Relaxed structures: F-43m GaAs(110) on P21/c Ba3As14(010)

3 cells of GaAs(110) on 1 of Ba3As14(010), with [1-1-2] along [100]; the film is strained by +2.9% and −0.6% in the plane and −0.4% along its normal. The learned potential PET-MAD placed the film on the substrate, for up to three pairs of terminations. DFT then relaxed up to 6 Å on each side of the interface, with the rest of the substrate held and the rest of the film rigid, and the same atoms of each slab alone.

The interface (92 As, 12 Ba and 36 Ga atoms), relaxed in r2SCAN+rVV10:
140
Lattice="6.8782 0 0 -0.0321 10.0673 0 0 0 64.8" pbc="T T F"
As 1.077 8.619 6.592
As 2.746 7.128 7.54
As 1.454 5.113 7.972
As 6.264 8.39 8.215
Ba 1.793 0.874 8.748
As 6.52 6.113 9.137
As 2.905 8.13 9.786
As 0.6 8.009 10.439
As 6.079 1.896 10.487
Ba 3.466 5.042 10.614
As 3.862 1.777 11.329
As 0.4 3.762 11.613
As 0.667 1.395 12.466
Ba 4.742 8.783 12.647
As 5.676 4.774 13.065
As 4.279 2.815 13.502
As 2.549 6.353 13.547
As 6.004 1.319 14.317
As 0.823 7.849 14.361
As 2.221 9.808 14.798
Ba 1.319 3.749 15.216
As 4.092 6.428 15.398
As 3.797 8.79 16.274
As 0.427 6.801 16.535
As 4.18 3.163 17.303
Ba 0 0 17.352
As 2.666 6.904 17.401
As 6.419 3.266 18.169
As 3.049 1.278 18.43
As 2.754 3.639 19.306
Ba 5.527 6.318 19.488
As 4.625 0.26 19.906
As 6.023 2.218 20.343
As 0.842 8.748 20.387
As 4.297 3.714 21.157
As 2.567 7.252 21.202
As 1.17 5.293 21.639
Ba 2.104 1.285 22.057
As 6.177 8.673 22.239
As 6.472 6.311 23.114
As 2.964 8.3 23.376
As 6.121 1.871 24.143
Ba 3.423 5.034 24.193
As 0.725 8.197 24.242
As 3.882 1.768 25.01
As 0.374 3.756 25.271
As 0.669 1.394 26.147
Ba 4.742 8.783 26.329
As 5.676 4.774 26.747
As 4.279 2.815 27.184
As 2.549 6.353 27.228
As 6.004 1.319 27.998
As 0.823 7.849 28.043
As 2.221 9.808 28.48
Ba 1.265 3.807 28.897
As 4.072 6.335 29.075
As 3.817 8.703 29.923
As 0.388 6.948 30.232
As 3.749 2.353 30.893
As 2.606 6.857 31.041
Ba 6.75 0.289 31.227
As 5.829 3.534 31.383
As 3.13 0.359 32.376
As 2.186 2.624 32.785
Ba 5.31 6.434 32.85
As 5.847 2.899 33.742
As 4.734 9.512 33.862
As 3.66 3.895 34.225
As 1.424 9.77 35.755
Ga 3.834 0.265 35.965
As 6.152 6.418 35.961
Ga 6.224 3.988 36.126
As 4.032 2.795 36.337
Ga 1.378 7.472 36.441
Ga 0.516 0.417 37.899
As 0.513 2.923 37.99
As 2.812 6.325 38.018
Ga 5.099 7.213 38.026
As 5.036 9.673 37.992
Ga 2.738 3.85 38.099
Ga 3.923 0.451 39.985
As 3.933 2.95 40.021
Ga 6.228 3.813 39.977
As 6.216 6.303 39.999
Ga 1.623 7.199 40.011
As 1.586 9.684 39.967
Ga 0.497 0.465 41.98
As 0.488 2.958 41.979
Ga 2.779 3.821 41.98
As 2.771 6.314 41.979
Ga 5.062 7.176 41.98
As 5.053 9.67 41.979
Ga 3.937 0.465 43.969
As 3.928 2.958 43.968
Ga 6.219 3.821 43.969
As 6.21 6.314 43.968
Ga 1.622 7.176 43.969
As 1.613 9.67 43.968
Ga 0.497 0.465 45.958
As 0.488 2.958 45.958
Ga 2.779 3.821 45.958
As 2.771 6.314 45.958
Ga 5.062 7.176 45.958
As 5.053 9.67 45.958
Ga 3.937 0.465 47.947
As 3.928 2.958 47.947
Ga 6.219 3.821 47.947
As 6.21 6.314 47.947
Ga 1.622 7.176 47.947
As 1.613 9.67 47.947
Ga 0.497 0.465 49.936
As 0.488 2.958 49.936
Ga 2.779 3.821 49.936
As 2.771 6.314 49.936
Ga 5.062 7.176 49.936
As 5.053 9.67 49.936
Ga 3.937 0.465 51.925
As 3.928 2.958 51.925
Ga 6.219 3.821 51.925
As 6.21 6.314 51.925
Ga 1.622 7.176 51.925
As 1.613 9.67 51.925
Ga 0.486 0.474 53.899
As 0.468 2.97 53.926
Ga 2.768 3.83 53.899
As 2.75 6.326 53.926
Ga 5.051 7.186 53.899
As 5.032 9.682 53.926
As 3.933 2.944 55.889
As 6.215 6.3 55.889
As 1.619 9.655 55.889
Ga 3.943 0.452 55.98
Ga 6.225 3.807 55.98
Ga 1.629 7.163 55.98
Ga 0.158 0.692 57.449
Ga 2.441 4.048 57.449
Ga 4.723 7.404 57.449
As 0.331 3.041 58.116
As 2.613 6.397 58.116
As 4.895 9.753 58.116

The strained slab of F-43m GaAs(110) alone (36 As and 36 Ga atoms), relaxed in r2SCAN+rVV10:
72
Lattice="6.8782 0 0 -0.0321 10.0673 0 0 0 35.84" pbc="T T F"
As 3.709 3.008 6.767
As 5.991 6.364 6.767
As 1.394 9.72 6.766
Ga 3.534 0.66 7.429
Ga 5.816 4.016 7.43
Ga 1.22 7.372 7.43
Ga 0.444 0.42 8.896
Ga 2.726 3.776 8.896
Ga 5.008 7.132 8.896
As 0.429 2.911 8.984
As 2.711 6.266 8.984
As 4.993 9.622 8.984
As 3.84 2.935 10.941
As 6.122 6.291 10.941
As 1.526 9.646 10.941
Ga 3.862 0.439 10.976
Ga 6.144 3.795 10.976
Ga 1.548 7.15 10.976
Ga 0.43 0.431 12.947
As 0.421 2.925 12.947
Ga 2.712 3.787 12.947
As 2.703 6.281 12.947
Ga 4.994 7.143 12.947
As 4.985 9.636 12.947
Ga 3.869 0.431 14.936
As 3.86 2.925 14.936
Ga 6.151 3.787 14.936
As 6.142 6.281 14.936
Ga 1.555 7.143 14.936
As 1.546 9.636 14.936
Ga 0.43 0.431 16.925
As 0.421 2.925 16.925
Ga 2.712 3.787 16.925
As 2.703 6.281 16.925
Ga 4.994 7.143 16.925
As 4.985 9.636 16.925
Ga 3.869 0.431 18.914
As 3.86 2.925 18.914
Ga 6.151 3.787 18.914
As 6.142 6.281 18.914
Ga 1.555 7.143 18.914
As 1.546 9.636 18.914
Ga 0.43 0.431 20.904
As 0.421 2.925 20.903
Ga 2.712 3.787 20.904
As 2.703 6.281 20.903
Ga 4.994 7.143 20.904
As 4.985 9.636 20.903
Ga 3.869 0.431 22.892
As 3.86 2.925 22.892
Ga 6.151 3.787 22.892
As 6.142 6.281 22.892
Ga 1.555 7.143 22.892
As 1.546 9.636 22.892
Ga 0.419 0.441 24.867
As 0.4 2.937 24.894
Ga 2.701 3.796 24.867
As 2.683 6.293 24.894
Ga 4.983 7.152 24.867
As 4.965 9.649 24.894
Ga 3.876 0.418 26.948
As 3.865 2.91 26.856
Ga 6.158 3.774 26.948
As 6.147 6.266 26.856
Ga 1.562 7.13 26.948
As 1.551 9.622 26.856
Ga 0.091 0.659 28.416
Ga 2.373 4.014 28.416
Ga 4.655 7.37 28.416
As 0.263 3.008 29.083
As 2.545 6.364 29.083
As 4.827 9.719 29.083
